Relaxed structures: I4/mmm ZrAl3(001) on I4/mcm Fe2B(101)

4 cells of ZrAl3(001) on 4 of Fe2B(101), with [010] along [1-1-1]; the film is strained by +4.4% and +0.8% in the plane and −1.4% along its normal. The learned potential PET-MAD placed the film on the substrate, for up to three pairs of terminations. DFT then relaxed up to 6 Å on each side of the interface, with the rest of the substrate held and the rest of the film rigid, and the same atoms of each slab alone.

The interface (48 Al, 28 B, 56 Fe and 16 Zr atoms), relaxed in r2SCAN+rVV10:
148
Lattice="4.168 0 0 0.1164 16.1121 0 0 0 40.32" pbc="T T F"
Fe 1.745 3.475 6.8
Fe 2.816 7.503 6.8
Fe 3.887 11.531 6.8
Fe 0.79 15.559 6.8
B 1.723 1.325 7.069
B 2.794 5.353 7.069
B 3.865 9.381 7.069
B 0.768 13.409 7.069
Fe 3.807 1.857 7.339
Fe 0.71 5.885 7.339
Fe 1.781 9.913 7.339
Fe 2.852 13.941 7.339
Fe 3.807 3.998 8.424
Fe 0.71 8.025 8.424
Fe 1.781 12.053 8.424
Fe 2.852 16.081 8.424
B 0.652 0.501 8.694
B 1.723 4.529 8.694
B 2.794 8.557 8.694
B 3.865 12.585 8.694
Fe 1.701 2.379 8.963
Fe 2.772 6.407 8.963
Fe 3.844 10.435 8.963
Fe 0.747 14.463 8.963
Fe 3.771 1.828 10.048
Fe 0.673 5.856 10.048
Fe 1.745 9.884 10.048
Fe 2.816 13.912 10.048
B 0.652 3.706 10.318
B 1.723 7.734 10.318
B 2.794 11.762 10.318
B 3.865 15.79 10.318
Fe 1.665 0.209 10.588
Fe 2.736 4.238 10.588
Fe 3.807 8.266 10.588
Fe 0.71 12.294 10.588
Fe 1.665 2.35 11.673
Fe 2.736 6.378 11.673
Fe 3.807 10.406 11.673
Fe 0.71 14.434 11.673
B 3.749 2.882 11.942
B 0.652 6.91 11.942
B 1.723 10.938 11.942
B 2.794 14.966 11.942
Fe 3.737 0.725 12.196
Fe 0.647 4.752 12.199
Fe 1.717 8.782 12.204
Fe 2.778 12.813 12.196
Fe 1.629 0.232 13.316
Fe 2.719 4.257 13.316
Fe 3.785 8.275 13.312
Fe 0.67 12.301 13.297
B 2.742 2.121 13.484
B 3.809 6.141 13.512
B 0.693 10.162 13.519
B 1.758 14.204 13.495
Fe 3.824 14.709 13.849
Fe 0.636 2.599 13.854
Fe 1.711 6.628 13.858
Fe 2.761 10.664 13.861
Fe 2.671 12.826 14.845
Fe 3.628 0.746 14.892
Fe 0.574 4.767 14.889
Fe 1.638 8.788 14.888
B 3.707 9.303 15.247
B 0.554 13.326 15.214
B 1.538 1.217 15.271
B 2.659 5.255 15.262
Fe 2.679 3.076 15.446
Fe 3.776 7.137 15.481
Fe 0.633 11.164 15.471
Fe 1.671 15.168 15.46
Fe 0.574 2.639 16.587
Fe 1.692 6.661 16.619
B 3.746 12.602 16.624
Fe 3.714 14.729 16.636
B 0.537 0.483 16.664
B 1.677 4.523 16.663
B 2.756 8.58 16.689
Fe 2.702 10.71 16.653
Fe 0.715 9.126 17.041
Fe 1.651 13.03 16.97
Fe 2.614 0.86 17.11
Fe 3.793 4.96 17.089
Al 2.591 3.041 18.113
Al 3.861 7.145 18.187
Al 1.521 15.112 18.262
Al 0.958 11.277 18.527
Al 0.439 1.441 18.713
Al 3.479 13.347 18.726
Al 1.809 5.448 18.785
Al 3.043 9.5 18.852
Zr 3.405 15.742 20.615
Zr 3.297 3.753 20.819
Al 1.275 13.659 20.758
Al 1.156 9.635 20.851
Zr 3.312 11.63 20.934
Zr 3.218 7.667 21.017
Al 1.232 1.713 21.114
Al 1.152 5.732 21.207
Al 1.268 15.712 22.841
Al 3.281 1.646 22.898
Al 1.218 11.736 22.925
Al 3.338 13.771 22.865
Al 1.183 3.665 22.951
Al 3.249 5.664 22.993
Al 1.171 7.749 22.988
Al 3.263 9.711 22.966
Zr 3.249 3.669 24.938
Zr 3.278 7.697 24.938
Zr 3.307 11.725 24.938
Zr 3.336 15.753 24.938
Al 1.151 1.656 25.073
Al 1.18 5.684 25.073
Al 1.209 9.712 25.073
Al 1.238 13.74 25.073
Al 3.235 1.655 27.181
Al 1.166 3.67 27.167
Al 3.264 5.684 27.181
Al 1.195 7.698 27.167
Al 3.293 9.712 27.181
Al 1.224 11.726 27.167
Al 3.322 13.74 27.181
Al 1.253 15.754 27.167
Al 3.252 3.669 29.227
Al 3.281 7.697 29.227
Al 3.31 11.725 29.227
Al 3.339 15.753 29.227
Zr 1.153 1.654 29.405
Zr 1.183 5.682 29.405
Zr 1.212 9.71 29.405
Zr 1.241 13.738 29.405
Al 3.235 1.657 31.401
Al 1.167 3.67 31.396
Al 3.264 5.685 31.401
Al 1.196 7.698 31.396
Al 3.293 9.713 31.401
Al 1.225 11.726 31.396
Al 3.322 13.741 31.401
Al 1.254 15.754 31.396
Zr 1.149 1.654 33.329
Zr 1.178 5.682 33.329
Zr 1.207 9.71 33.329
Zr 1.236 13.738 33.329
Al 3.246 3.672 33.515
Al 3.275 7.7 33.515
Al 3.304 11.728 33.515
Al 3.333 15.756 33.515

The strained slab of I4/mmm ZrAl3(001) alone (48 Al and 16 Zr atoms), relaxed in r2SCAN+rVV10:
64
Lattice="4.168 0 0 0.1164 16.1121 0 0 0 28" pbc="T T F"
Al 3.201 1.856 6.664
Al 1.132 3.87 6.656
Al 3.23 5.884 6.664
Al 1.161 7.898 6.656
Al 3.259 9.912 6.664
Al 1.19 11.926 6.656
Al 3.288 13.94 6.664
Al 1.219 15.953 6.656
Al 1.117 1.856 8.733
Al 1.146 5.884 8.733
Al 1.175 9.912 8.733
Al 1.204 13.94 8.733
Zr 3.216 3.87 8.76
Zr 3.245 7.898 8.759
Zr 3.274 11.926 8.759
Zr 3.303 15.954 8.76
Al 3.201 1.856 10.797
Al 1.132 3.87 10.802
Al 3.23 5.884 10.797
Al 1.161 7.898 10.802
Al 3.259 9.912 10.797
Al 1.19 11.926 10.802
Al 3.288 13.94 10.797
Al 1.219 15.954 10.802
Zr 3.216 3.87 12.785
Zr 3.245 7.898 12.785
Zr 3.274 11.926 12.785
Zr 3.303 15.954 12.785
Al 1.117 1.857 12.92
Al 1.147 5.885 12.92
Al 1.176 9.913 12.92
Al 1.205 13.941 12.92
Al 3.202 1.856 15.028
Al 1.133 3.87 15.014
Al 3.231 5.884 15.028
Al 1.162 7.899 15.014
Al 3.26 9.912 15.028
Al 1.191 11.927 15.014
Al 3.289 13.94 15.028
Al 1.22 15.955 15.014
Al 3.219 3.87 17.074
Al 3.248 7.898 17.074
Al 3.277 11.926 17.074
Al 3.306 15.954 17.074
Zr 1.12 1.855 17.252
Zr 1.15 5.883 17.252
Zr 1.179 9.911 17.252
Zr 1.208 13.939 17.252
Al 3.202 1.858 19.248
Al 1.134 3.87 19.243
Al 3.231 5.886 19.248
Al 1.163 7.899 19.243
Al 3.26 9.914 19.248
Al 1.192 11.927 19.243
Al 3.289 13.942 19.248
Al 1.221 15.955 19.243
Zr 1.116 1.855 21.176
Zr 1.145 5.883 21.176
Zr 1.174 9.911 21.176
Zr 1.203 13.939 21.176
Al 3.213 3.873 21.362
Al 3.242 7.901 21.362
Al 3.271 11.929 21.362
Al 3.3 15.957 21.362

The interface (48 Al, 28 B, 56 Fe and 16 Zr atoms), relaxed in r2SCAN+rVV10:
148
Lattice="4.168 0 0 0.1164 16.1121 0 0 0 40.32" pbc="T T F"
Fe 1.745 3.475 6.724
Fe 2.816 7.503 6.724
Fe 3.887 11.531 6.724
Fe 0.79 15.559 6.724
B 1.723 1.325 6.994
B 2.794 5.353 6.994
B 3.865 9.381 6.994
B 0.768 13.409 6.994
Fe 3.807 1.857 7.263
Fe 0.71 5.885 7.263
Fe 1.781 9.913 7.263
Fe 2.852 13.941 7.263
Fe 3.807 3.998 8.349
Fe 0.71 8.025 8.349
Fe 1.781 12.053 8.349
Fe 2.852 16.081 8.349
B 0.652 0.501 8.618
B 1.723 4.529 8.618
B 2.794 8.557 8.618
B 3.865 12.585 8.618
Fe 1.701 2.379 8.888
Fe 2.772 6.407 8.888
Fe 3.844 10.435 8.888
Fe 0.747 14.463 8.888
Fe 3.771 1.828 9.973
Fe 0.673 5.856 9.973
Fe 1.745 9.884 9.973
Fe 2.816 13.912 9.973
B 0.652 3.706 10.243
B 1.723 7.734 10.243
B 2.794 11.762 10.243
B 3.865 15.79 10.243
Fe 1.665 0.209 10.512
Fe 2.736 4.238 10.512
Fe 3.807 8.266 10.512
Fe 0.71 12.294 10.512
Fe 1.665 2.35 11.598
Fe 2.736 6.378 11.598
Fe 3.807 10.406 11.598
Fe 0.71 14.434 11.598
B 3.749 2.882 11.867
B 0.652 6.91 11.867
B 1.723 10.938 11.867
B 2.794 14.966 11.867
Fe 3.733 0.718 12.135
Fe 0.634 4.75 12.121
Fe 1.708 8.784 12.126
Fe 2.784 12.812 12.142
Fe 1.634 0.193 13.246
Fe 2.697 4.218 13.213
Fe 3.771 8.253 13.215
Fe 0.685 12.279 13.249
B 3.77 6.115 13.434
B 2.708 2.081 13.454
B 0.682 10.143 13.467
B 1.753 14.161 13.497
Fe 0.608 2.571 13.774
Fe 1.672 6.613 13.76
Fe 2.764 10.645 13.779
Fe 3.83 14.666 13.797
Fe 3.654 0.703 14.828
Fe 0.54 4.72 14.76
Fe 1.628 8.749 14.786
Fe 2.736 12.776 14.848
B 2.602 5.231 15.113
B 3.718 9.245 15.113
B 1.528 1.218 15.181
B 0.629 13.304 15.174
Fe 2.635 3.078 15.396
Fe 3.7 7.082 15.382
Fe 0.689 11.136 15.448
Fe 1.75 15.179 15.459
Fe 1.582 6.559 16.511
Fe 2.774 10.543 16.519
Fe 0.53 2.595 16.568
B 1.623 4.49 16.552
B 2.701 8.471 16.557
Fe 3.844 14.653 16.595
B 0.566 0.457 16.689
B 3.814 12.49 16.692
Fe 3.728 4.986 16.877
Fe 0.644 8.945 16.928
Fe 2.647 1.03 16.956
Fe 1.765 13.109 16.991
Zr 2.287 3.435 18.703
Al 0.114 1.35 18.838
Al 4.171 13.355 18.836
Zr 2.119 15.348 18.805
Zr 2.366 7.476 18.874
Zr 2.132 11.33 18.963
Al 0.258 5.457 19.129
Al 0.158 9.398 19.254
Al 2.162 1.343 20.853
Al 0.138 3.328 20.893
Al 2.177 13.419 20.94
Al 0.118 15.441 20.879
Al 2.28 5.358 20.955
Al 0.192 7.362 21.034
Al 2.242 9.369 21.05
Al 0.104 11.45 21
Zr 2.19 3.324 22.948
Zr 2.241 15.444 22.919
Zr 2.237 7.348 23.014
Zr 2.223 11.422 22.978
Al 0.077 1.33 23.062
Al 0.134 5.329 23.109
Al 0.142 13.439 23.124
Al 0.147 9.383 23.157
Al 2.166 1.328 25.208
Al 0.097 3.342 25.195
Al 2.196 5.356 25.208
Al 0.127 7.37 25.195
Al 2.225 9.384 25.208
Al 0.156 11.398 25.195
Al 2.254 13.412 25.208
Al 0.185 15.426 25.195
Al 2.18 3.342 27.299
Al 2.209 7.37 27.299
Al 2.238 11.399 27.299
Al 2.267 15.427 27.299
Zr 0.081 1.328 27.437
Zr 0.11 5.356 27.437
Zr 0.139 9.384 27.437
Zr 0.168 13.412 27.437
Al 2.163 1.329 29.416
Al 0.092 3.343 29.423
Al 2.192 5.357 29.416
Al 0.121 7.371 29.423
Al 2.221 9.385 29.416
Al 0.15 11.399 29.423
Al 2.251 13.414 29.416
Al 0.179 15.427 29.423
Zr 0.079 1.329 31.425
Zr 0.108 5.357 31.425
Zr 0.137 9.385 31.425
Zr 0.166 13.413 31.425
Al 2.175 3.344 31.53
Al 2.204 7.372 31.53
Al 2.234 11.4 31.53
Al 2.263 15.428 31.53
Al 2.161 1.328 33.569
Al 0.1 3.342 33.582
Al 2.191 5.356 33.569
Al 0.129 7.37 33.582
Al 2.22 9.384 33.569
Al 0.158 11.398 33.582
Al 2.249 13.412 33.569
Al 0.187 15.426 33.582

The strained slab of I4/mmm ZrAl3(001) alone (48 Al and 16 Zr atoms), relaxed in r2SCAN+rVV10:
64
Lattice="4.168 0 0 0.1164 16.1121 0 0 0 28" pbc="T T F"
Al 0.086 1.308 6.618
Al 0.115 5.335 6.619
Al 0.144 9.364 6.618
Al 0.173 13.392 6.619
Zr 2.184 3.321 6.806
Zr 2.213 7.349 6.806
Zr 2.243 11.377 6.806
Zr 2.272 15.405 6.806
Al 2.169 1.307 8.733
Al 0.1 3.322 8.726
Al 2.198 5.335 8.733
Al 0.129 7.349 8.726
Al 2.227 9.363 8.733
Al 0.159 11.377 8.726
Al 2.256 13.391 8.733
Al 0.188 15.405 8.726
Zr 2.184 3.321 10.735
Zr 2.213 7.349 10.735
Zr 2.242 11.377 10.735
Zr 2.271 15.405 10.735
Al 0.086 1.307 10.882
Al 0.115 5.335 10.882
Al 0.144 9.363 10.882
Al 0.173 13.391 10.882
Al 2.17 1.307 12.988
Al 0.101 3.321 12.975
Al 2.199 5.335 12.988
Al 0.13 7.349 12.975
Al 2.228 9.363 12.988
Al 0.159 11.377 12.975
Al 2.257 13.391 12.988
Al 0.188 15.405 12.975
Al 2.183 3.321 15.079
Al 2.212 7.349 15.079
Al 2.241 11.377 15.079
Al 2.271 15.405 15.079
Zr 0.084 1.307 15.217
Zr 0.113 5.335 15.217
Zr 0.142 9.363 15.217
Zr 0.171 13.391 15.217
Al 2.167 1.308 17.196
Al 0.095 3.322 17.203
Al 2.196 5.336 17.196
Al 0.125 7.35 17.203
Al 2.225 9.364 17.196
Al 0.154 11.378 17.203
Al 2.254 13.393 17.196
Al 0.183 15.406 17.203
Zr 0.082 1.308 19.205
Zr 0.111 5.336 19.205
Zr 0.14 9.364 19.205
Zr 0.17 13.392 19.205
Al 2.179 3.323 19.31
Al 2.208 7.351 19.31
Al 2.237 11.379 19.31
Al 2.266 15.407 19.31
Al 2.165 1.307 21.349
Al 2.194 5.335 21.349
Al 2.223 9.363 21.349
Al 2.252 13.391 21.349
Al 0.103 3.321 21.362
Al 0.132 7.349 21.362
Al 0.161 11.377 21.362
Al 0.19 15.405 21.362
